Crystal record: Hf5NbRu6 (Immm)

The starting structure is a guess, made by putting other elements into another crystal's structure, and relaxing or resizing it with learned potentials.

The geometry is from r2SCAN (our DFT code, 500 eV cutoff) under symmetry constraints. Single-point runs followed with the hybrid HSE06 (our DFT code). Values from PBEsol (our DFT code) and the machine-learned potential PET-MAD-S 1.6 follow a separate relaxation.

Computing times, on virtual CPUs of a shared AMD EPYC server
Method | k-points | One run
r2SCAN (our DFT code) | 7×7×7 | 69 s on 2 CPUs
r2SCAN (VASP) | 7×7×7 | not given
PBEsol (our DFT code) | 7×7×7 | 84 s on 1 CPU
r2SCAN+SOC (our DFT code) | 7×7×7 | 2.2 min on 6 CPUs
HSE06 (our DFT code) | 7×7×7 | 48 s on 16 CPUs
PET-MAD-S 1.6 | n/a | under 1 s on 1 CPU
One run is the wall time to compute the 12-atom cell from scratch, at fixed geometry with those k-points, plus any analysis of its bands, orbitals and charges, which differs between methods.

HSE06 tends to make a metal's bands too wide and its moments too large, so a GGA is often nearer to measurement. The density of states is a broadened average over interpolated bands, and can be 20% or more from the value at the Fermi level itself.

The crystal is orthorhombic (Immm). Its primitive cell in POSCAR format:
Hf5NbRu6
1.0
-4.5527 0 0
0 6.4304 0
-2.2764 -3.2152 -6.8231
Nb Ru Hf
1 6 5
Direct
0 0.5 0
0.5 0.747 0
0.5 0.253 0
0.1653 0.0863 0.6695
0.8347 0.9137 0.3305
0.1653 0.5831 0.6695
0.8347 0.4169 0.3305
0 0 0
0.3341 0.6659 0.3318
0.6659 0.3341 0.6682
0.6669 0.8331 0.6662
0.3331 0.1669 0.3338

At 0 K, PBEsol finds no imaginary vibration at the zone centre.

Formation energy (eV/atom): r2SCAN gives −0.756, PBEsol gives −0.660, PET-MAD-S 1.6 gives −0.778
Volume per atom (Å³): r2SCAN gives 16.65, PBEsol gives 16.32, PET-MAD-S 1.6 gives 16.84
Bulk modulus (GPa): PBEsol gives 219, PET-MAD-S 1.6 gives 151
Density of states within 0.4 eV of E_F (states/eV per atom): r2SCAN gives 0.46, HSE06 gives 0.29, PBEsol gives 0.51
Shear modulus (GPa): PBEsol gives 96, PET-MAD-S 1.6 gives 79
Debye temperature from elasticity (K): PBEsol gives 349, PET-MAD-S 1.6 gives 318

It has no band gap in r2SCAN. It has none in HSE06 either.